Relaxed surfaces of SrAl2O4 (P21)

Miller indices refer to the conventional cell with roughly a = 8.4 Å, b = 8.8 Å, c = 5.2 Å, beta = 93.4°. A slab's termination, or an adsorbate's site, needn't be the most stable one. Unless it was free, the lattice is the bulk crystal's, which may come from another functional.

A (100) slab (16 Al, 32 O and 8 Sr atoms), relaxed in r2SCAN with the first 27 atoms held:
56
Lattice="5.1644 0 0 0 8.8083 0 0 0 30.9216" pbc="T T F"
O 2.825 0.987 11.956
O 1.309 5.391 12.094
Sr 0.497 0.05 12.28
O 4.239 6.202 13.47
Al 3.062 1.477 13.628
Al 0.783 5.817 13.711
O 4.038 2.935 13.761
O 1.605 7.289 14.25
O 3.987 0.132 14.283
O 1.455 1.608 14.29
Al 3.351 7.314 14.485
Al 0.353 2.895 14.723
O 1.092 4.478 14.792
O 3.788 6.876 16.13
Sr 0.532 8.795 16.154
Sr 3.086 4.391 16.327
O 4.995 2.472 16.351
O 2.527 0.074 17.688
Al 3.266 7.299 17.758
Al 0.267 2.91 17.995
O 2.013 2.884 18.231
O 4.796 4.536 18.198
O 2.163 6.012 18.19
O 4.745 7.339 18.719
Al 2.836 1.413 18.769
Al 0.556 5.881 18.852
O 4.544 1.798 19.01
O 4.414 6.819 7.742
O 0.354 2.553 7.829
Sr 3.772 4.404 7.935
Sr 0.646 0.099 8.151
O 2.967 0.027 9.228
Al 3.697 7.215 9.269
Al 0.791 2.885 9.479
O 2.574 5.955 9.71
O 2.532 2.86 9.814
O 0.09 4.464 9.857
Al 3.333 1.368 10.313
O 5.098 1.611 10.394
Al 0.992 5.862 10.429
O 5.137 7.303 10.356
Sr 3.572 4.465 11.78
Sr 3.119 4.513 20.159
O 2.368 0.916 20.393
O 0.748 5.319 20.518
Sr 5.141 0.137 20.762
O 3.742 6.336 21.852
Al 2.557 1.542 22.043
O 3.561 2.967 22.049
Al 0.266 5.886 22.122
O 0.933 1.787 22.548
O 1.099 7.369 22.454
Al 2.767 7.525 22.558
O 3.44 0.242 22.803
Al 5.094 3.11 22.79
O 0.445 4.625 23.274

A (100) slab (16 Al, 32 O and 8 Sr atoms), relaxed in r2SCAN with the first 28 atoms held:
56
Lattice="5.1644 0 0 0 8.8083 0 0 0 32.3971" pbc="T T F"
O 4.995 2.472 12.094
Sr 3.086 4.391 12.07
O 2.527 0.074 13.432
Al 3.266 7.299 13.501
Al 0.267 2.91 13.739
O 4.796 4.536 13.941
O 2.163 6.012 13.934
O 2.013 2.884 13.974
Al 2.836 1.413 14.512
O 4.745 7.339 14.463
Al 0.556 5.881 14.596
O 4.544 1.798 14.754
Sr 3.121 4.455 15.943
O 2.31 0.987 16.13
O 0.793 5.391 16.267
Sr 5.146 0.05 16.454
O 3.724 6.202 17.643
Al 2.547 1.477 17.801
O 3.523 2.935 17.934
Al 0.267 5.817 17.885
O 1.09 7.289 18.423
O 3.471 0.132 18.456
O 0.94 1.608 18.463
Al 2.836 7.314 18.658
Al 5.002 2.895 18.896
O 0.577 4.478 18.965
O 3.273 6.876 20.303
Sr 0.017 8.795 20.327
O 2.95 0.734 7.936
Sr 0.107 0.092 8.158
O 4.203 6.797 9.211
Al 2.79 1.64 9.402
O 1.056 1.763 9.758
O 3.595 3.148 9.827
Al 3.118 7.634 10.298
Al 0.055 3.014 10.427
Al 0.135 6.217 10.425
O 3.577 0.465 10.528
O 1.42 7.376 10.462
O 0.668 4.637 10.755
O 3.961 6.831 11.798
Sr 0.426 0.22 12.015
Sr 2.678 4.624 20.382
O 4.306 2.426 20.599
O 2.435 0.232 21.642
O 1.683 2.972 21.936
O 4.691 4.869 21.869
Al 2.969 1.813 21.972
Al 3.048 7.418 21.97
Al 5.15 3.23 22.1
O 2.047 6.168 22.639
O 4.672 7.552 22.571
Al 0.313 6.044 22.995
O 4.064 2.393 23.186
Sr 2.996 4.496 24.239
O 0.154 5.138 24.461

A (010) slab (16 Al, 32 O and 8 Sr atoms), relaxed in r2SCAN with the first 28 atoms held:
56
Lattice="5.1644 0 0 -0.5153 8.4298 0 0 0 31.5609" pbc="T T F"
Al 3.866 2.46 12.129
Al 3.781 5.733 12.144
O 0.096 6.694 12.104
O 2.121 2.224 12.155
O 4.304 4.104 12.567
O 4.754 1.445 13.241
O 2.679 6.165 13.431
Al 1.298 1.686 13.627
Al 1.071 6.827 13.563
O 1.824 0.069 14.053
O 0.147 6.172 14.907
O 1.607 2.767 14.966
Sr 3.637 8.175 14.989
Sr 3.602 4.301 15.053
O 4.553 1.736 16.508
Al 0.868 2.697 16.549
Al 0.783 5.97 16.533
O 2.528 6.205 16.559
O 0.345 4.325 16.971
O -0.105 6.985 17.645
O 1.97 2.265 17.835
Al 3.578 1.603 17.967
Al 3.351 6.744 18.031
O 2.825 8.361 18.457
O 4.502 2.257 19.312
Sr 1.012 0.255 19.393
O 3.042 5.663 19.37
Sr 1.047 4.128 19.457
O 4.455 1.63 7.774
O 2.475 6.401 7.794
Al 0.88 5.971 8.024
O 0.459 4.34 8.116
Al 0.555 2.658 8.151
O -0.117 6.964 8.961
O 1.875 2.162 9.102
Al 3.485 1.512 9.2
Al 3.321 6.808 9.247
O 2.834 8.357 9.923
O 4.473 2.341 10.456
O 3.034 5.65 10.562
Sr 0.943 0.254 10.674
Sr 1.104 4.162 10.843
O 2.124 2.187 20.934
Al 3.85 2.511 20.931
Al 3.725 5.787 20.978
O -0.04 6.859 20.971
O 4.334 4.167 21.293
O 4.744 1.651 22.18
O 2.562 6.27 22.164
Al 1.363 1.796 22.521
Al 0.957 6.844 22.453
O 1.745 0.116 22.922
Sr 3.634 8.087 23.463
O 1.628 2.978 23.736
O -0.047 6.205 23.71
Sr 4.508 3.96 23.76

A (110) slab (16 Al, 32 O and 8 Sr atoms), relaxed in r2SCAN with the first 25 atoms held:
56
Lattice="5.1644 0 0 -0.5153 12.1921 0 0 0 26.8885" pbc="T T F"
Al 0.267 12.059 11.098
O 1.309 3.407 11.21
O 2.528 0.011 11.286
O 1.605 6.268 11.455
Sr 3.637 2.507 11.623
O 4.239 4.945 11.643
Al 3.351 6.45 11.607
Sr 0.532 8.673 11.789
Al 0.783 4.833 12.084
O 4.544 11.957 12.6
Al 2.836 11.512 12.693
O 2.527 9.797 12.838
O 3.788 7.271 13.098
O 1.092 4.613 13.79
Al 3.266 8.702 13.982
O 4.038 2.786 14.112
O 2.825 0.13 14.155
O 4.745 9.395 14.649
Al 0.353 3.421 14.835
Al 3.062 1.64 15.024
Sr 3.086 5.611 14.959
Sr -0.018 11.87 15.037
O 2.163 8.071 15.184
O 1.455 2.193 15.412
Al 0.556 8.434 15.754
O 1.214 11.135 7.919
O 4.464 8.73 8.029
O 3.086 5.985 8.427
Al 3.466 4.3 8.638
O -0.038 3.944 8.743
Al 0.556 9.788 8.712
Sr 3.224 11.843 8.726
O 2.546 2.892 8.865
Al 3.284 7.881 8.924
Sr 0.633 6.345 8.975
O 1.718 8.519 9.259
Al 0.965 2.762 9.617
O 0.177 1.237 10.049
O -0.149 10.536 10.229
O 4.097 7.448 10.401
O 4.835 6.976 16.152
O 4.888 4.24 16.309
O 3.995 1.094 16.43
O 3.706 10.489 16.833
Al 0.277 5.672 17.175
O 2.024 5.758 17.323
O 1.214 11.92 17.414
O 0.711 9.14 17.468
Al 2.951 11.955 17.477
Sr 3.124 8.185 17.598
Al -0.012 10.751 17.873
Sr 0.574 2.012 18.02
Al 3.08 4.684 18.249
O 2.609 3.139 18.623
O 4.436 5.688 18.601
O 4.125 11.884 18.834

A (20-1) slab (32 Al, 64 O and 16 Sr atoms), relaxed in r2SCAN with the first 44 atoms held:
112
Lattice="8.8083 0 0 0 12.937 0 0 0 28.2497" pbc="T T F"
Sr 0.013 5.535 11.676
O 8.735 3.022 11.811
Al 7.332 9.179 11.875
O 3.417 11.509 11.896
O 8.676 8.051 11.981
O 7.01 0.63 12.123
Al 1.509 2.416 12.24
O 5.873 8.352 12.41
O 1.469 0.668 12.475
Al 5.913 6.604 12.644
O 2.606 8.389 12.762
O 4.272 0.968 12.904
O 7.822 10.448 12.989
Al 2.928 12.778 13.01
O 4.33 5.998 13.074
Sr 4.417 3.485 13.209
Al 5.898 0.618 13.471
O 7.2 6.049 13.691
Al 2.992 6.936 13.691
Sr 4.354 9.954 13.659
O 1.932 3.08 13.816
O 1.52 5.961 13.819
O 6.336 2.022 14.434
O 5.924 12.077 14.43
Sr 8.758 8.085 14.591
Al 7.396 11.103 14.558
O 2.796 11.99 14.559
Al 1.494 4.484 14.778
Sr 0.013 1.617 15.041
Al 7.332 5.261 15.24
O 8.735 12.041 15.176
O 8.676 4.133 15.346
O 3.417 7.591 15.261
O 7.01 9.65 15.488
Al 1.509 11.435 15.605
O 5.873 4.434 15.775
O 1.469 9.687 15.84
Al 5.913 2.686 16.01
O 2.606 4.472 16.127
O 4.272 9.988 16.269
O 4.33 2.08 16.439
O 7.822 6.53 16.354
Al 2.928 8.86 16.375
Sr 4.417 12.504 16.574
O 8.756 0.83 7.453
Sr 8.708 3.417 7.762
O 1.752 7.642 7.794
O 7.384 11.233 8.076
Sr 8.483 9.066 8.349
Al 7.505 0.019 8.395
O 6.161 7.746 8.415
O 2.082 2.243 8.668
O 6.93 4.726 8.69
Al 1.152 0.808 8.809
Sr 3.885 8.154 8.849
O 1.341 4.774 9.048
Al 1.329 6.534 9.026
O 4.199 4.239 9.223
Al 6.891 6.442 9.218
O 5.951 12.89 9.219
Al 6.039 11.059 9.309
O 4.354 10.534 9.372
Al 2.618 3.692 9.541
O 8.507 6.887 9.52
O 2.089 12.472 9.543
O 8.42 0.965 9.849
Al 5.744 4.304 9.925
Sr 4.221 1.114 10.306
Al 2.908 11.047 10.253
O 1.63 9.831 10.389
O 7.079 10.159 10.433
O 2.178 6.993 10.495
O 6.074 2.838 10.802
O 6.228 5.821 10.922
Al 7.542 1.932 11.142
O 2.752 3.052 11.2
Al 1.55 8.365 11.392
Sr 0.011 11.901 11.396
Sr 4.416 6.138 16.854
Al 5.954 9.674 16.857
O 7.156 2.05 17.05
Al 3.138 3.17 17.108
O 1.824 12.218 17.327
O 1.67 2.264 17.448
O 2.675 7.88 17.817
O 6.583 11.046 17.755
Sr 8.626 3.988 17.944
O 6.034 8.207 17.861
Al 7.313 6.992 17.997
Al 1.339 0.798 18.325
O 4.015 4.137 18.401
Al 7.022 1.41 18.708
O 6.493 5.567 18.707
O 4.103 11.152 18.73
Al 1.635 6.98 18.94
O 8.758 7.505 18.878
O 8.603 0.863 19.027
O 1.547 5.149 19.031
Al 2.487 11.596 19.032
O 5.745 0.327 19.202
Al 5.734 11.505 19.224
Al 5.556 4.294 19.441
Sr 8.289 9.885 19.401
O 2.526 0.376 19.56
O 6.486 2.859 19.582
O 1.757 10.293 19.835
Al 3.101 5.083 19.855
Sr 4.078 8.973 19.901
O 2.98 6.806 20.174
Sr 4.303 1.685 20.488
O 6.156 10.396 20.456
O 4.352 4.272 20.797
